Relaxed structures: Li3YAs2

In Li3YAs2, a fraction x of the Y atoms was replaced by Lu. Every composition used one cell of 12 atoms with 2 of these sites, and the atoms and the lattice relaxed.

Li3YAs2 (C2/m), relaxed in HSE06 (our DFT code):
{"group": "C2/m", "cell": {"a": 7.296, "b": 4.215, "c": 6.764, "beta": 90.01}, "sites": [["As", "4i", 0.1668, 0.5, 0.7515], ["Li", "2a", 0, 0, 0], ["Li", "4i", 0.1666, 0.5, 0.1465], ["Y", "2c", 0, 0, 0.5]]}

Li3YAs2 (C2/m), relaxed in N12 (VASP):
{"group": "C2/m", "cell": {"a": 7.226, "b": 4.177, "c": 6.633, "beta": 90.04}, "sites": [["As", "4i", 0.167, 0.5, 0.7503], ["Li", "2a", 0, 0, 0], ["Li", "4i", 0.1664, 0.5, 0.1507], ["Y", "2c", 0, 0, 0.5]]}

Li3YAs2 (C2/m), relaxed in WC (SIESTA):
{"group": "C2/m", "cell": {"a": 7.301, "b": 4.219, "c": 6.722, "beta": 90.02}, "sites": [["As", "4i", 0.1668, 0.5, 0.7483], ["Li", "2a", 0, 0, 0], ["Li", "4i", 0.1666, 0.5, 0.1486], ["Y", "2c", 0, 0, 0.5]]}

Li6YLuAs4 (C2/m), relaxed in PBEsol (our DFT code):
{"group": "C2/m", "cell": {"a": 15.117, "b": 4.173, "c": 7.221, "beta": 118.52}, "sites": [["As", "4i", 0.1237, 0.5, 0.9596], ["As", "4i", 0.1243, 0, 0.4549], ["Li", "4i", 0.1749, 0, 0.8411], ["Li", "4i", 0.1749, 0.5, 0.342], ["Li", "4i", 0.2481, 0, 0.2495], ["Lu", "2a", 0, 0, 0], ["Y", "2d", 0, 0.5, 0.5]]}

Li6YLuAs4 (C2/m), relaxed in N12 (VASP):
{"group": "C2/m", "cell": {"a": 15.012, "b": 4.161, "c": 7.2, "beta": 118.64}, "sites": [["As", "4i", 0.1239, 0.5, 0.959], ["As", "4i", 0.1245, 0, 0.4556], ["Li", "4i", 0.1739, 0.5, 0.3406], ["Li", "4i", 0.1742, 0, 0.8404], ["Li", "4i", 0.2484, 0, 0.2501], ["Lu", "2a", 0, 0, 0], ["Y", "2d", 0, 0.5, 0.5]]}

Li6YLuAs4 (C2/m), relaxed in WC (SIESTA):
{"group": "C2/m", "cell": {"a": 15.191, "b": 4.2, "c": 7.268, "beta": 118.56}, "sites": [["As", "4i", 0.1227, 0.5, 0.9585], ["As", "4i", 0.1233, 0, 0.454], ["Li", "4i", 0.1751, 0, 0.8414], ["Li", "4i", 0.1751, 0.5, 0.3422], ["Li", "4i", 0.2483, 0, 0.2494], ["Lu", "2a", 0, 0, 0], ["Y", "2d", 0, 0.5, 0.5]]}

Li3LuAs2 (C2/m), relaxed in HSE06 (our DFT code):
{"group": "C2/m", "cell": {"a": 7.237, "b": 4.181, "c": 6.678, "beta": 90.01}, "sites": [["As", "4i", 0.1668, 0.5, 0.7478], ["Li", "2a", 0, 0, 0], ["Li", "4i", 0.1666, 0.5, 0.1488], ["Lu", "2c", 0, 0, 0.5]]}

Li3LuAs2 (C2/m), relaxed in PBEsol (our DFT code):
{"group": "C2/m", "cell": {"a": 7.184, "b": 4.152, "c": 6.587, "beta": 90.02}, "sites": [["As", "4i", 0.1668, 0.5, 0.7456], ["Li", "2a", 0, 0, 0], ["Li", "4i", 0.1666, 0.5, 0.1518], ["Lu", "2c", 0, 0, 0.5]]}

Li3LuAs2 (C2/m), relaxed in r2SCAN (our DFT code):
{"group": "C2/m", "cell": {"a": 7.232, "b": 4.178, "c": 6.671, "beta": 90.01}, "sites": [["As", "4i", 0.1668, 0.5, 0.7464], ["Li", "2a", 0, 0, 0], ["Li", "4i", 0.1666, 0.5, 0.1498], ["Lu", "2c", 0, 0, 0.5]]}

Li3LuAs2 (C2/m), relaxed in N12 (VASP):
{"group": "C2/m", "cell": {"a": 7.171, "b": 4.146, "c": 6.542, "beta": 90.03}, "sites": [["As", "4i", 0.1669, 0.5, 0.7465], ["Li", "2a", 0, 0, 0], ["Li", "4i", 0.1665, 0.5, 0.1533], ["Lu", "2c", 0, 0, 0.5]]}

Li3LuAs2 (C2/m), relaxed in WC (SIESTA):
{"group": "C2/m", "cell": {"a": 7.234, "b": 4.181, "c": 6.62, "beta": 90.02}, "sites": [["As", "4i", 0.1668, 0.5, 0.7439], ["Li", "2a", 0, 0, 0], ["Li", "4i", 0.1666, 0.5, 0.1515], ["Lu", "2c", 0, 0, 0.5]]}
